Relaxed structures: MgIr2Sn2

Superlattices of MgIr2Sn2 and LiIr2Sn2 were built with (010) interfaces. Each has n planes of Mg and then n of Li, and n was varied. Indices refer to the conventional cell of the ordered crystal (Pmmn). On the tetragonal axes of the simpler crystal in which Mg and Sn aren't told apart, (010) is of the type {100}. Each stands free: its atoms and lattice relaxed, so the two kinds of layer share one in-plane lattice. The two pure crystals are given unstrained, in the same structure.

MgIr2Sn2 (Pmmn), relaxed in PBEsol (VASP):
{"group": "Pmmn", "origin": 2, "cell": {"a": 4.311, "b": 4.44, "c": 9.733}, "sites": [["Ir", "2b", 0.25, 0.75, 0.6601], ["Ir", "2b", 0.25, 0.75, 0.9971], ["Mg", "2a", 0.25, 0.25, 0.8258], ["Sn", "2a", 0.25, 0.25, 0.1682], ["Sn", "2a", 0.25, 0.25, 0.5098]]}

LiMgIr4Sn4 (Pmm2), 1 + 1 superlattice, relaxed in PBEsol (VASP):
{"group": "Pmm2", "cell": {"a": 4.321, "b": 4.403, "c": 9.605}, "sites": [["Ir", "1b", 0, 0.5, 0.6622], ["Ir", "1b", 0, 0.5, 0.9934], ["Ir", "1c", 0.5, 0, 0.0018], ["Ir", "1c", 0.5, 0, 0.3404], ["Li", "1a", 0, 0, 0.8292], ["Mg", "1d", 0.5, 0.5, 0.1726], ["Sn", "1a", 0, 0, 0.1634], ["Sn", "1a", 0, 0, 0.5122], ["Sn", "1d", 0.5, 0.5, 0.4933], ["Sn", "1d", 0.5, 0.5, 0.8314]]}

LiMgIr4Sn4 (P21/m), 2 + 2 superlattice, relaxed in PBEsol (VASP):
{"group": "P2_1/m", "cell": {"a": 8.793, "b": 4.298, "c": 9.68, "beta": 90.07}, "sites": [["Ir", "2e", 0.1242, 0.75, 0.992], ["Ir", "2e", 0.126, 0.75, 0.6598], ["Ir", "2e", 0.3746, 0.25, 0.0016], ["Ir", "2e", 0.3756, 0.25, 0.3396], ["Li", "2e", 0.1262, 0.25, 0.1695], ["Mg", "2e", 0.3762, 0.75, 0.8262], ["Sn", "2e", 0.1148, 0.25, 0.8331], ["Sn", "2e", 0.1251, 0.25, 0.4884], ["Sn", "2e", 0.3647, 0.75, 0.1657], ["Sn", "2e", 0.3751, 0.75, 0.508]]}

LiIr2Sn2 (Pmmn), relaxed in PBEsol (VASP):
{"group": "Pmmn", "origin": 2, "cell": {"a": 4.327, "b": 4.358, "c": 9.473}, "sites": [["Ir", "2b", 0.25, 0.75, 0.6631], ["Ir", "2b", 0.25, 0.75, 0.9938], ["Li", "2a", 0.25, 0.25, 0.8307], ["Sn", "2a", 0.25, 0.25, 0.1641], ["Sn", "2a", 0.25, 0.25, 0.5097]]}
